Relaxed point defects in Li3MgAl7BeTe8Sb4 (P1)

Each is one defect in a periodic cell, named by the atoms that it adds and removes. Nearby atoms may have rearranged, and its site needn't be the most stable one. Unless it was free, the lattice is the bulk crystal's, which may come from another functional.

Mg in place of one Te atom (Al14Be2Li6Mg3Sb8Te15, charge -3, atomic moments summing to 0.3 μB), loosely relaxed in r2SCAN+rVV10:
48
Lattice="-8.5559 0.0065 7.1359 8.5561 0.0021 7.1363 2.1398 11.4427 0.0069" pbc="T T T"
Sb 2.145 5.117 2.552
Te 0.016 8.826 2.633
Te 4.264 8.844 2.584
Te -0.101 1.408 2.699
Al -0.074 6.362 3.403
Al 2.083 2.628 3.504
Be -2.128 2.682 3.451
Al 4.338 6.332 3.509
Li -2.137 10.167 3.484
Li 2.112 10.228 3.644
Mg 6.366 10.078 4.707
Te -2.032 2.714 5.942
Te 6.365 2.585 5.994
Te 2.241 2.591 6.147
Te -6.506 2.677 6.076
Sb -4.278 6.399 6.107
Sb 0.007 6.379 6.092
Sb 8.46 6.539 6.165
Sb 4.339 6.563 6.175
Te -2.105 10.114 6.258
Te 2.447 10.137 6.348
Mg 4.37 0.594 6.902
Al 6.387 5.049 6.948
Al 2.228 5.146 6.943
Mg -4.217 1.432 6.983
Al -6.502 5.214 6.981
Al -4.483 8.914 7.02
Al 0.263 8.884 7.027
Li 0.017 1.302 7.092
Li 8.468 1.274 7.092
Al -2.139 5.129 7.058
Al 5.039 9.187 7.141
Al 7.772 9.203 7.075
Li -2.129 10.199 8.919
Sb -2.148 4.939 9.732
Sb 6.406 4.953 9.654
Sb 2.139 5.129 9.65
Te 0.015 8.826 9.714
Te -4.202 1.402 9.802
Te -0.104 1.398 9.826
Te 4.365 1.385 9.797
Te 4.239 8.843 9.803
Al 2.121 2.625 10.531
Al 4.338 6.366 10.548
Al -0.054 6.315 10.627
Be -2.081 2.652 10.683
Li 2.129 10.234 10.787
Te 1.868 10.116 13.487

Mg in place of one Sb atom (Al14Be2Li6Mg3Sb7Te16, charge +1), relaxed in r2SCAN+rVV10:
48
Lattice="-8.5559 0.0065 7.1359 8.5561 0.0021 7.1363 2.1398 11.4427 0.0069" pbc="T T T"
Sb 2.428 5.219 2.484
Te 4.304 8.761 2.488
Te -0.007 8.915 2.473
Te -0.044 1.435 2.655
Al 0.06 6.402 3.235
Be -2.114 2.673 3.346
Al 2.045 2.782 3.438
Al 4.886 6.338 3.412
Li -2.167 10.224 3.41
Li 2.177 10.213 3.443
Te -2.081 2.655 5.765
Sb -4.274 6.398 5.903
Sb -0.052 6.392 5.904
Te -6.499 2.666 6.093
Te 2.043 2.667 6.084
Sb 4.273 6.378 6.052
Te 6.381 10.145 6.078
Te 6.474 2.613 6.193
Te -2.17 10.137 6.156
Te 2.09 10.152 6.191
Mg -4.18 1.382 6.919
Al -2.169 5.082 6.859
Al -6.367 5.178 6.947
Al 2.051 5.175 6.94
Li -0.135 1.302 6.993
Al -4.329 8.792 7.01
Al -0.018 8.782 7.013
Al 4.226 8.84 7.034
Al 8.547 8.845 7.016
Li 8.584 1.216 7.145
Mg 4.225 1.32 7.102
Al 6.391 5.167 7.069
Mg -2.105 3.988 9.255
Sb 1.801 5.222 9.612
Te -0.13 8.766 9.625
Te 4.235 8.91 9.627
Sb 6.398 4.998 9.677
Te 4.284 1.465 9.844
Te -0.208 1.631 9.761
Te -4.12 1.681 9.785
Al 4.175 6.392 10.376
Li -2.184 10.319 10.416
Li 2.02 10.188 10.512
Al 2.11 2.782 10.589
Al -0.647 6.346 10.554
Be -2.116 1.888 11.131
Sb -0.041 6.38 13.19
Te 2.123 10.152 13.264

Mg in place of one Sb atom (Al14Be2Li6Mg3Sb7Te16, charge +3), relaxed in r2SCAN+rVV10:
48
Lattice="-8.5559 0.0065 7.1359 8.5561 0.0021 7.1363 2.1398 11.4427 0.0069" pbc="T T T"
Sb 2.251 5.17 2.449
Te 0.005 8.907 2.417
Te 4.323 8.788 2.498
Te -0.104 1.451 2.838
Al 4.597 6.288 3.22
Al 0.021 6.454 3.249
Be -2.087 2.757 3.446
Li -2.149 10.205 3.392
Al 2.055 2.75 3.504
Li 2.144 10.186 3.451
Sb 4.365 6.36 5.926
Sb -4.434 6.518 5.952
Sb 0.123 6.494 5.958
Te -6.528 2.635 6.128
Te 2.114 2.646 6.139
Te -2.046 2.832 6.104
Te -2.14 10.159 6.145
Te 6.402 10.188 6.092
Te 6.508 2.575 6.249
Te 2.142 10.194 6.174
Al -2.168 5.393 6.45
Al -6.479 5.134 6.914
Al 2.205 5.141 6.901
Al 8.553 8.842 6.944
Mg -4.228 1.378 6.978
Al 6.407 5.108 7.038
Al 4.268 8.828 6.957
Al -4.35 8.93 7.036
Li -0.027 1.29 7.072
Al 0.038 8.897 7.051
Mg 4.29 1.307 7.241
Li 8.565 1.214 7.307
Mg -2.045 3.912 9.137
Sb 2.037 5.169 9.576
Te -0.111 8.796 9.647
Te 4.26 8.895 9.564
Sb 6.428 5.026 9.687
Te -0.175 1.643 9.794
Te -4.108 1.711 9.819
Te 4.382 1.476 10.005
Al -0.281 6.306 10.389
Al 4.275 6.438 10.393
Li 2.089 10.176 10.512
Li -2.169 10.337 10.461
Al 2.148 2.744 10.634
Be -2.102 1.9 11.167
Sb -0.087 6.364 13.084
Te 2.105 10.228 13.256

Mg in place of one Sb atom (Al14Be2Li6Mg3Sb7Te16, charge +5), relaxed in r2SCAN+rVV10:
48
Lattice="-8.5559 0.0065 7.1359 8.5561 0.0021 7.1363 2.1398 11.4427 0.0069" pbc="T T T"
Li 0.042 1.138 0.168
Sb 2.257 5.098 2.437
Te 0.078 8.983 2.538
Te 4.366 9.005 2.531
Sb -2.06 5.042 2.553
Te -0.091 1.517 2.805
Al 0.082 6.514 3.233
Al 2.1 2.67 3.55
Li 2.194 10.345 3.5
Be -2.069 2.726 3.6
Al 3.841 6.796 3.625
Al -2.137 5.086 5.431
Sb 0.088 6.351 5.91
Sb -4.39 6.366 6.026
Te 6.607 2.553 6.107
Sb 8.383 6.455 6.107
Te -2.15 9.876 6.062
Te -6.425 2.594 6.23
Te -2 2.603 6.163
Te 2.203 2.569 6.16
Sb 4.226 6.407 6.183
Te 2.123 10.12 6.204
Te 6.383 10.17 6.226
Mg -4.188 0.983 6.904
Al 6.329 4.991 6.932
Al -6.608 5.153 6.888
Al 2.092 5.03 6.976
Al 0.058 8.743 7.026
Al -4.361 8.812 7.075
Al 8.573 8.932 7.098
Li 0.125 1.195 7.175
Al 4.234 8.884 7.168
Mg 4.419 1.322 7.266
Mg -4.046 3.919 7.734
Sb 2.166 5.033 9.639
Te -0.198 8.832 9.617
Te -4.083 1.731 9.713
Te -0.026 1.468 9.826
Te 4.21 8.926 9.752
Te 4.454 1.492 10.028
Al 4.306 6.433 10.411
Li 1.994 10.244 10.517
Li 6.416 10.245 10.472
Al 2.162 2.603 10.704
Al 0.444 6.655 10.697
Li -2.109 10.454 10.661
Be -1.986 2.157 10.912
Te 2.143 10.125 13.251

Mg in place of one Sb atom (Al14Be2Li6Mg3Sb7Te16, charge -1), loosely relaxed in r2SCAN+rVV10:
48
Lattice="-8.5559 0.0065 7.1359 8.5561 0.0021 7.1363 2.1398 11.4427 0.0069" pbc="T T T"
Mg 0.543 4.289 1.415
Al 2.95 5.531 2.537
Te 3.972 8.259 2.493
Sb -2.008 5.12 2.581
Te -0.078 8.948 2.578
Te 0.222 1.813 2.696
Li 2.224 10.255 3.279
Al 0.409 6.433 3.361
Be -1.997 2.833 3.511
Al 2.649 3.094 3.516
Li -2.21 10.3 3.526
Sb 4.378 6.409 5.876
Sb -3.965 6.487 5.878
Te -1.955 2.674 5.965
Te 6.617 2.706 5.985
Te 2.234 2.726 6.14
Te -6.311 2.786 6.12
Sb 0.112 6.393 6.067
Te 2.145 10.182 6.148
Te 6.423 10.147 6.18
Te -2.15 10.205 6.306
Al 2.321 5.238 7.032
Al 6.414 5.163 7.01
Al -6.042 5.367 6.976
Al 4.243 8.776 7.035
Li 0.096 1.324 7.133
Li 8.666 1.301 7.099
Mg 4.46 1.395 7.099
Al -1.994 5.075 7.073
Al -4.32 8.796 7.112
Al 0.047 8.833 7.086
Al 8.572 8.827 7.111
Mg -4.1 1.451 7.196
Te 4.216 8.969 9.638
Sb -2.471 4.918 9.687
Sb 2.089 5.187 9.681
Te -0.113 8.813 9.704
Te 0.038 1.431 9.853
Te 4.523 1.507 9.89
Te -4.054 1.285 9.963
Al 4.329 6.471 10.382
Al -0.277 6.272 10.468
Li -2.441 9.952 10.526
Be -1.993 2.671 10.584
Al 2.22 2.701 10.566
Li 2.028 10.236 10.617
Sb 0.105 6.384 13.192
Te 2.143 10.17 13.363

Mg in place of one Sb atom (Al14Be2Li6Mg3Sb7Te16, charge -3), loosely relaxed in r2SCAN+rVV10:
48
Lattice="-8.5559 0.0065 7.1359 8.5561 0.0021 7.1363 2.1398 11.4427 0.0069" pbc="T T T"
Sb 1.976 5.01 2.396
Te 4.193 8.71 2.601
Te -0.048 8.809 2.567
Te -0.164 1.323 2.691
Al -0.149 6.299 3.431
Al 2.033 2.572 3.463
Be -2.145 2.668 3.454
Al 4.094 6.118 3.533
Li 2.083 10.166 3.581
Mg 5.842 7.517 5.182
Te -2.052 2.685 5.936
Te 6.526 2.737 5.945
Te -6.464 2.634 6.05
Te 2.158 2.83 6.037
Al 3.585 5.961 6.141
Sb 0.311 6.285 6.08
Sb 8.431 6.325 6.106
Sb -4.182 6.362 6.066
Te -2.181 10.13 6.198
Te 6.455 10.197 6.241
Te 2.061 10.193 6.326
Al -6.39 5.158 6.899
Mg 4.324 1.487 6.986
Al -1.96 5.158 6.97
Al 5.967 5.202 6.959
Al -0.024 8.72 7.032
Li 8.493 1.319 7.125
Mg -4.192 1.4 7.058
Li 0.079 1.419 7.092
Al 3.896 8.349 7.061
Al -4.319 8.787 7.115
Al 8.572 8.811 7.091
Sb 2.082 5.114 9.449
Sb -2.236 4.949 9.647
Sb 6.332 4.939 9.645
Te -0.122 8.774 9.687
Te 4.188 8.766 9.667
Te -4.216 1.426 9.826
Te -0.129 1.401 9.825
Te 4.324 1.416 9.815
Al 2.066 2.721 10.509
Al -0.053 6.236 10.515
Al 4.199 6.264 10.523
Li 6.317 10.186 10.518
Be -2.116 2.692 10.614
Li 2.056 10.182 10.559
Li -2.214 10.267 10.567
Te 2.141 10.132 13.353

Mg in place of one Sb atom (Al14Be2Li6Mg3Sb7Te16, charge +2, atomic moments summing to 0.3 μB), relaxed in r2SCAN+rVV10:
48
Lattice="-8.5559 0.0065 7.1359 8.5561 0.0021 7.1363 2.1398 11.4427 0.0069" pbc="T T T"
Sb 2.335 5.204 2.469
Te 4.313 8.765 2.499
Te -0.007 8.909 2.458
Te -0.078 1.441 2.72
Al 0.021 6.42 3.243
Al 4.764 6.294 3.319
Be -2.108 2.702 3.4
Li 2.164 10.205 3.441
Al 2.035 2.771 3.461
Te -2.072 2.691 5.898
Sb -4.363 6.441 5.932
Sb 0.01 6.43 5.932
Sb 4.308 6.359 5.992
Te -6.523 2.648 6.101
Te 2.065 2.648 6.101
Te -2.171 10.132 6.144
Te 6.379 10.157 6.082
Te 6.48 2.588 6.211
Te 2.101 10.149 6.178
Al -2.186 5.191 6.676
Mg -4.221 1.361 6.934
Al -6.439 5.151 6.934
Al 2.109 5.151 6.917
Li -0.086 1.27 7.023
Al -4.347 8.843 7.03
Al -0.009 8.824 7.035
Al 4.236 8.822 6.999
Al 8.536 8.84 6.993
Al 6.384 5.127 7.059
Li 8.568 1.209 7.202
Mg 4.244 1.307 7.157
Mg -2.059 3.955 9.201
Sb 1.887 5.199 9.593
Te -0.131 8.775 9.64
Te 4.236 8.889 9.601
Sb 6.397 4.998 9.683
Te -0.205 1.644 9.762
Te -4.121 1.715 9.784
Te 4.321 1.471 9.908
Al 4.208 6.399 10.387
Li -2.183 10.341 10.431
Al -0.515 6.316 10.483
Li 2.045 10.179 10.512
Li 6.385 10.215 10.528
Al 2.121 2.766 10.602
Be -2.124 1.906 11.135
Sb -0.082 6.37 13.149
Te 2.107 10.17 13.262

Mg in place of one Sb atom (Al14Be2Li6Mg3Sb7Te16, charge +4, atomic moments summing to 0.3 μB), relaxed in r2SCAN+rVV10:
48
Lattice="-8.5559 0.0065 7.1359 8.5561 0.0021 7.1363 2.1398 11.4427 0.0069" pbc="T T T"
Sb 2.159 5.105 2.478
Te 4.235 8.816 2.543
Te -0.018 9.026 2.497
Sb -2.046 5.031 2.594
Te -0.147 1.435 2.842
Al 4.406 6.337 3.299
Al 0.071 6.582 3.27
Al 2.022 2.674 3.531
Li 2.143 10.238 3.531
Be -2.097 2.711 3.594
Al -2.102 5.167 5.493
Sb 0.127 6.429 5.94
Sb 4.328 6.352 5.992
Te 6.543 2.563 6.142
Sb -4.373 6.382 6.056
Sb 8.484 6.411 6.116
Te -2.122 9.996 6.125
Te -6.532 2.573 6.167
Te 2.135 2.579 6.151
Te -2.057 2.683 6.199
Te 2.162 10.142 6.228
Te 6.414 10.167 6.15
Mg -4.28 1.169 6.929
Al -6.521 5.064 6.943
Al 2.181 5.071 6.896
Al 6.372 5.027 6.981
Al 4.285 8.808 7.043
Al 8.6 8.916 7.049
Al -4.319 8.841 7.093
Al 0.072 8.813 7.066
Li 0.038 1.235 7.153
Mg 4.348 1.308 7.243
Li 8.531 1.154 7.319
Mg -3.643 4.274 8.235
Sb 2.155 5.045 9.583
Te -4.149 1.736 9.747
Te 4.209 8.837 9.651
Te -0.204 8.869 9.662
Te -0.11 1.48 9.808
Te 4.397 1.491 10.009
Al 4.298 6.381 10.439
Li 2.05 10.239 10.506
Li 6.32 10.248 10.524
Li -2.284 10.384 10.553
Al 2.094 2.615 10.666
Al 0.42 6.643 10.681
Be -2.047 2.155 10.954
Te 2.178 10.149 13.252

Mg in place of one Sb atom (Al14Be2Li6Mg3Sb7Te16, charge -2, atomic moments summing to 0.4 μB), loosely relaxed in r2SCAN+rVV10:
48
Lattice="-8.5559 0.0065 7.1359 8.5561 0.0021 7.1363 2.1398 11.4427 0.0069" pbc="T T T"
Sb 1.934 5.002 2.362
Te 4.176 8.701 2.622
Te -0.064 8.822 2.579
Te -0.139 1.317 2.713
Al -0.153 6.322 3.428
Al 2.053 2.578 3.455
Be -2.124 2.66 3.456
Al 4.05 6.094 3.457
Li 2.073 10.168 3.596
Mg 5.83 7.431 5.081
Te -2.024 2.694 5.938
Te -6.46 2.619 6.026
Te 6.518 2.649 5.954
Te 2.24 2.971 6.022
Al 3.605 5.985 6.118
Sb 0.348 6.349 6.071
Sb 8.386 6.306 6.087
Sb -4.176 6.359 6.081
Te -2.204 10.145 6.215
Te 6.324 10.062 6.251
Te 2.065 10.25 6.338
Al -6.406 5.128 6.871
Mg 4.28 1.429 6.981
Al 5.961 5.09 6.983
Al -1.927 5.153 6.981
Al -0.027 8.778 7.045
Li 8.521 1.296 7.148
Mg -4.178 1.418 7.063
Li 0.141 1.498 7.093
Al 3.887 8.426 7.088
Al -4.335 8.783 7.125
Al 8.536 8.769 7.113
Sb 2.108 5.126 9.439
Sb 6.335 4.934 9.665
Sb -2.218 4.954 9.66
Te -0.124 8.802 9.7
Te 4.187 8.772 9.693
Te -4.201 1.432 9.832
Te -0.112 1.413 9.814
Te 4.343 1.41 9.803
Al 2.088 2.719 10.485
Al -0.03 6.262 10.489
Al 4.21 6.273 10.54
Li 6.31 10.199 10.542
Be -2.1 2.684 10.617
Li 2.059 10.201 10.58
Li -2.235 10.27 10.563
Te 2.096 10.105 13.374

Be in place of one Te atom (Al14Be3Li6Mg2Sb8Te15, charge +2), loosely relaxed in r2SCAN+rVV10:
48
Lattice="-8.5559 0.0065 7.1359 8.5561 0.0021 7.1363 2.1398 11.4427 0.0069" pbc="T T T"
Sb 2.232 5.268 2.45
Te -0.055 1.63 2.601
Te -0.016 8.951 2.6
Al 4.382 6.989 3.196
Al -0.06 6.46 3.296
Al 2.171 2.747 3.404
Be -2.129 2.751 3.429
Li 2.053 10.492 3.439
Li -2.199 10.25 3.642
Te -2.074 2.621 5.895
Te 6.478 2.728 5.91
Sb -4.23 6.398 5.927
Sb 4.335 6.576 5.915
Te -6.492 2.652 6.033
Sb -0.012 6.45 5.996
Te 2.092 2.738 6.052
Te 2.134 10.231 6.172
Te 6.453 10.214 6.179
Te -2.285 9.998 6.48
Al 2.188 5.245 6.832
Al -2.065 5.018 6.883
Al -6.449 5.131 6.853
Al 6.413 5.148 6.886
Mg -4.25 1.358 7.049
Li 8.494 1.282 7.061
Li -0.022 1.368 7.132
Mg 4.341 1.462 7.084
Al 0.05 8.877 7.108
Al 8.585 8.851 7.122
Al 4.261 8.964 7.093
Al -4.247 8.5 7.72
Be -4.202 5.848 8.267
Sb 2.148 5.182 9.544
Sb -2.209 5.05 9.62
Sb 6.418 5.036 9.591
Te -0.048 8.946 9.729
Te 4.206 9 9.702
Te -4.195 1.477 9.824
Te -0.132 1.481 9.822
Te 4.379 1.446 9.863
Al 4.332 6.474 10.261
Al -0.034 6.446 10.412
Al 2.106 2.682 10.501
Be -2.161 2.727 10.596
Li -2.222 10.297 10.564
Li 2.1 10.343 10.873
Sb -0.016 6.45 13.117
Te 2.348 9.976 13.704

Be in place of one Te atom (Al14Be3Li6Mg2Sb8Te15, charge +4), loosely relaxed in r2SCAN+rVV10:
48
Lattice="-8.5559 0.0065 7.1359 8.5561 0.0021 7.1363 2.1398 11.4427 0.0069" pbc="T T T"
Sb 2.178 5.082 2.328
Te -0.116 8.813 2.331
Te 4.155 8.895 2.465
Te -0.16 1.486 2.607
Al 4.334 6.379 3.131
Al 2.094 2.625 3.306
Al 0.112 6.298 3.35
Li 2.077 10.36 3.386
Be -2.103 2.661 3.48
Te 6.597 2.821 5.846
Sb 4.297 6.333 5.821
Te -2.065 2.741 5.885
Te -6.437 2.656 6.003
Te 1.957 2.662 5.954
Sb -4.246 6.471 5.985
Sb -0.025 6.486 5.983
Te -2.13 10.26 6.09
Te 2.036 10.322 6.104
Al -6.392 5.136 6.807
Al 2.105 5.142 6.804
Al -2.134 5.138 6.894
Al 6.468 5.222 6.877
Al 3.585 8.516 6.972
Al 9.274 8.559 7
Al -4.223 8.924 6.998
Al -0.039 8.93 6.995
Mg -4.181 1.489 7.107
Li 8.521 1.464 7.112
Mg 4.34 2.137 7.102
Li -0.101 1.427 7.174
Be 6.403 7.484 9.319
Sb -2.128 4.991 9.534
Sb 2.108 5.088 9.469
Te 4.364 8.801 9.452
Sb 6.44 5.06 9.579
Te 0.07 8.923 9.601
Te 4.389 1.557 9.749
Te -0.134 1.436 9.811
Te -4.16 1.454 9.885
Al -0.045 6.408 10.255
Li -2.172 10.242 10.252
Al 2.062 2.648 10.5
Be -2.104 2.758 10.521
Al 4.196 6.279 10.487
Li 2.172 10.312 10.544
Li 6.384 10.464 10.514
Sb 0.026 6.398 12.945
Te 2.279 10.352 13.257

Be in place of one Te atom (Al14Be3Li6Mg2Sb8Te15, charge -2), relaxed in r2SCAN+rVV10:
48
Lattice="-8.5559 0.0065 7.1359 8.5561 0.0021 7.1363 2.1398 11.4427 0.0069" pbc="T T T"
Te -0.022 8.857 2.427
Sb 2.121 5.134 2.459
Te -0.117 1.423 2.645
Te 4.328 8.879 2.626
Al -0.072 6.416 3.302
Be -2.152 2.682 3.401
Al 2.07 2.659 3.421
Al 4.319 6.344 3.359
Li 2.071 10.213 3.465
Li 6.419 10.307 3.944
Te -2.09 2.674 5.897
Te 6.496 2.743 5.922
Te -6.436 2.617 6.038
Sb -4.262 6.422 6.032
Sb -0.036 6.421 6.024
Sb 4.259 6.415 6.029
Te 2.07 2.658 6.07
Te -2.133 10.13 6.192
Te 2.095 10.123 6.216
Be 6.424 10.118 6.579
Mg 4.369 1.115 6.731
Al 8.377 8.958 6.846
Al -6.417 5.128 6.91
Al -2.15 5.093 6.948
Al 6.407 5.15 6.949
Al 2.13 5.15 6.908
Al 4.479 8.96 6.879
Li -0.052 1.279 7.072
Li 8.485 1.3 7.063
Mg -4.197 1.359 7.091
Al 0.024 8.842 7.126
Al -4.299 8.852 7.133
Sb -2.149 4.969 9.616
Sb 6.405 4.978 9.633
Sb 2.139 5.131 9.596
Te 4.263 8.861 9.586
Te 4.371 1.431 9.702
Te -0.107 1.428 9.79
Te -0.072 8.874 9.755
Te -4.195 1.422 9.876
Al 4.324 6.413 10.449
Al 2.139 2.625 10.485
Al -0.055 6.341 10.493
Li 6.405 10.222 10.522
Be -2.089 2.72 10.606
Li 2.167 10.222 10.604
Sb 0.014 6.403 13.165
Te 2.196 10.145 13.354

Be in place of one Te atom (Al14Be3Li6Mg2Sb8Te15, charge -4), loosely relaxed in r2SCAN+rVV10:
48
Lattice="-8.5559 0.0065 7.1359 8.5561 0.0021 7.1363 2.1398 11.4427 0.0069" pbc="T T T"
Sb 2.151 5.104 2.496
Te 0.001 8.835 2.503
Te 4.287 8.827 2.505
Te -0.095 1.415 2.663
Al -0.054 6.383 3.328
Al 2.117 2.623 3.448
Be -2.12 2.696 3.436
Al 4.331 6.359 3.427
Li -2.144 10.17 3.399
Li 2.127 10.187 3.514
Be 6.373 10.189 5.831
Te -2.044 2.685 5.925
Te 6.419 2.673 5.941
Te -6.48 2.631 6.048
Sb -4.271 6.357 6.036
Sb -0.011 6.362 6.023
Te 2.187 2.592 6.097
Sb 4.296 6.516 6.098
Sb 8.527 6.532 6.097
Te -2.132 10.093 6.196
Te 2.242 10.121 6.232
Mg 4.411 0.824 6.919
Al 2.194 5.121 6.894
Al 6.418 5.118 6.906
Al -6.488 5.16 6.932
Al 7.993 9.19 6.919
Mg -4.21 1.35 7.002
Al -2.137 5.101 7.01
Al -4.4 8.839 7.028
Al 0.13 8.836 7.03
Al 4.818 9.127 6.959
Li 0.005 1.263 7.062
Li 8.46 1.266 7.055
Sb 6.418 4.962 9.613
Sb 2.121 5.12 9.604
Te -0.033 8.827 9.645
Sb -2.139 4.956 9.68
Te 4.257 8.827 9.661
Te -4.18 1.438 9.771
Te -0.105 1.404 9.795
Te 4.377 1.426 9.817
Al 2.119 2.629 10.514
Al 4.327 6.366 10.473
Be -2.102 2.683 10.624
Al -0.053 6.361 10.558
Li -2.154 10.224 10.593
Li 2.122 10.182 10.64
Te 2.052 10.127 13.354

Be in place of one Te atom (Al14Be3Li6Mg2Sb8Te15, charge +1, atomic moments summing to 0.4 μB), loosely relaxed in r2SCAN+rVV10:
48
Lattice="-8.5559 0.0065 7.1359 8.5561 0.0021 7.1363 2.1398 11.4427 0.0069" pbc="T T T"
Sb 2.297 5.357 2.472
Te -0.019 1.579 2.646
Te 0.014 8.964 2.597
Al 4.427 7.285 3.217
Al -0.03 6.462 3.301
Al 2.192 2.802 3.383
Li 2.239 10.352 3.412
Be -2.095 2.721 3.457
Li -2.189 10.237 3.619
Sb -4.24 6.365 5.817
Te -2.073 2.633 5.93
Te 6.473 2.719 5.91
Te 2.092 2.733 6.039
Sb -0.014 6.439 6.005
Sb 4.329 6.508 5.959
Te -6.489 2.672 6.066
Te 2.147 10.198 6.187
Te 6.428 10.191 6.183
Te -2.271 10.024 6.441
Al -2.106 5.056 6.898
Al 6.414 5.132 6.926
Al -6.422 5.172 6.877
Al 2.177 5.226 6.871
Li 8.494 1.3 7.088
Mg -4.248 1.367 7.074
Li -0.01 1.351 7.131
Mg 4.331 1.444 7.079
Al 0.044 8.867 7.107
Al 4.258 8.888 7.12
Al 8.574 8.852 7.114
Al -4.256 8.474 7.554
Be -4.193 6.094 8.271
Sb 2.089 5.152 9.547
Sb 6.485 4.987 9.596
Sb -2.272 5.13 9.632
Te 4.221 8.941 9.722
Te -0.083 8.959 9.729
Te -0.147 1.491 9.83
Te -4.204 1.442 9.853
Te 4.376 1.452 9.869
Al 4.337 6.381 10.204
Al -0.065 6.452 10.425
Al 2.093 2.677 10.531
Li -2.414 10.149 10.53
Be -2.192 2.762 10.588
Li 2.098 10.322 10.837
Sb -0.022 6.444 13.13
Te 2.32 10.005 13.658

Be in place of one Te atom (Al14Be3Li6Mg2Sb8Te15, charge +3, atomic moments summing to 0.4 μB), loosely relaxed in r2SCAN+rVV10:
48
Lattice="-8.5559 0.0065 7.1359 8.5561 0.0021 7.1363 2.1398 11.4427 0.0069" pbc="T T T"
Te -0.094 8.804 2.321
Sb 2.191 5.079 2.351
Te 4.164 8.902 2.453
Te -0.159 1.5 2.592
Al 4.342 6.388 3.176
Al 2.103 2.615 3.319
Al 0.094 6.279 3.346
Li 2.077 10.365 3.398
Be -2.097 2.71 3.46
Te 6.61 2.788 5.84
Sb 4.34 6.425 5.838
Te -2.062 2.762 5.873
Te 1.941 2.629 5.96
Te -6.428 2.667 5.993
Sb -4.23 6.459 6.01
Sb 0.006 6.494 5.982
Te -2.132 10.264 6.081
Te 2.094 10.308 6.089
Al 2.187 5.155 6.745
Al -6.381 5.139 6.83
Al 6.442 5.209 6.85
Al -2.101 5.149 6.912
Al 0.015 8.975 6.95
Al 9.275 8.539 6.991
Al -4.214 8.921 6.992
Li -0.133 1.372 7.146
Li 8.542 1.443 7.101
Mg -4.173 1.485 7.079
Mg 4.336 2.145 7.091
Al 2.973 8.162 7.28
Be 6.388 7.54 9.279
Sb 2.144 5.129 9.429
Sb -2.119 5.006 9.548
Te 4.397 8.818 9.485
Sb 6.42 5.086 9.554
Te 0.08 8.942 9.581
Te 4.397 1.573 9.745
Te -0.108 1.461 9.793
Te -4.147 1.456 9.858
Al -0.018 6.421 10.238
Li -2.169 10.238 10.305
Al 2.08 2.698 10.482
Be -2.088 2.761 10.517
Al 4.205 6.344 10.512
Li 2.215 10.319 10.521
Li 6.412 10.453 10.5
Sb 0.033 6.379 12.936
Te 2.277 10.333 13.24

Be in place of one Sb atom (Al14Be3Li6Mg2Sb7Te16, charge +1), loosely relaxed in r2SCAN+rVV10:
48
Lattice="-8.5559 0.0065 7.1359 8.5561 0.0021 7.1363 2.1398 11.4427 0.0069" pbc="T T T"
Sb -2.028 4.948 2.515
Sb 2.375 5.112 2.487
Te 4.4 8.581 2.502
Te 0.095 8.853 2.6
Te -0.207 1.372 2.686
Be -2.222 2.676 3.402
Al 1.952 2.662 3.401
Al 0.094 6.333 3.375
Li -2.033 10.31 3.418
Li 2.303 10.156 3.48
Te -2.211 2.666 5.847
Sb 4.393 6.315 5.828
Te 6.365 2.629 6.031
Te -6.6 2.684 6.029
Sb -4.268 6.382 5.965
Te 1.958 2.657 6.063
Sb -0.107 6.311 6.108
Te -2.13 10.121 6.163
Te 2.155 10.104 6.232
Te 6.466 10.137 6.165
Al 2.172 5.181 6.863
Li -0.225 1.29 7.011
Mg -4.323 1.369 6.971
Al 6.416 5.113 7.02
Al -6.414 5.164 6.957
Al 4.315 8.744 6.967
Li 8.45 1.302 7.137
Mg 4.168 1.354 7.08
Al -2.342 4.978 7.118
Al -4.267 8.785 7.051
Al 0.018 8.778 7.076
Al 8.608 8.823 7.13
Be -1.543 4.812 9.351
Te -0.471 2.582 9.496
Sb 2.185 5.402 9.554
Te 4.46 8.894 9.58
Te -0.069 8.89 9.682
Te -4.356 1.429 9.785
Te 4.168 1.527 9.828
Al -3.581 6.052 10.168
Al 4.467 6.422 10.429
Al 2.055 2.977 10.547
Al -0.216 6.387 10.54
Li -2.212 10.228 10.556
Li 2.219 9.732 10.725
Be -2.42 2.345 10.848
Sb -0.017 6.405 13.202
Te 2.173 10.168 13.383

Be in place of one Sb atom (Al14Be3Li6Mg2Sb7Te16, charge +3), loosely relaxed in r2SCAN+rVV10:
48
Lattice="-8.5559 0.0065 7.1359 8.5561 0.0021 7.1363 2.1398 11.4427 0.0069" pbc="T T T"
Sb -2.075 4.961 2.534
Sb 2.306 5.081 2.489
Te 4.351 8.575 2.491
Te 0.04 8.84 2.539
Te -0.222 1.405 2.753
Al 0.073 6.357 3.327
Li 2.246 10.16 3.444
Li -2.096 10.257 3.398
Al 1.974 2.633 3.468
Be -2.205 2.705 3.464
Sb 4.421 6.321 5.814
Te -2.189 2.734 5.954
Sb -4.322 6.44 6
Te 1.981 2.649 6.116
Te 6.38 2.597 6.128
Te -6.597 2.654 6.092
Sb -0.015 6.37 6.086
Te -2.135 10.143 6.147
Te 2.16 10.159 6.2
Te 6.43 10.167 6.155
Al 2.234 5.162 6.829
Al -6.431 5.136 6.944
Al -2.234 5.142 6.942
Al 4.292 8.771 6.921
Mg -4.308 1.377 7.024
Al 6.422 5.084 7.02
Al 0.034 8.846 7.029
Al -4.301 8.868 7.04
Li -0.195 1.301 7.054
Al 8.573 8.854 7.057
Mg 4.175 1.345 7.174
Li 8.458 1.27 7.217
Be -1.461 4.651 9.501
Sb 2.209 5.31 9.538
Te -0.442 2.426 9.625
Te -0.104 8.924 9.648
Te 4.337 8.907 9.552
Te -4.325 1.438 9.834
Te 4.215 1.502 9.923
Al -3.713 6.051 10.163
Al 4.454 6.484 10.446
Al -0.008 6.496 10.501
Al 2.088 2.905 10.621
Li 2.159 10.026 10.625
Li -2.271 10.244 10.566
Be -2.404 2.232 10.971
Sb -0.035 6.394 13.166
Te 2.137 10.203 13.334
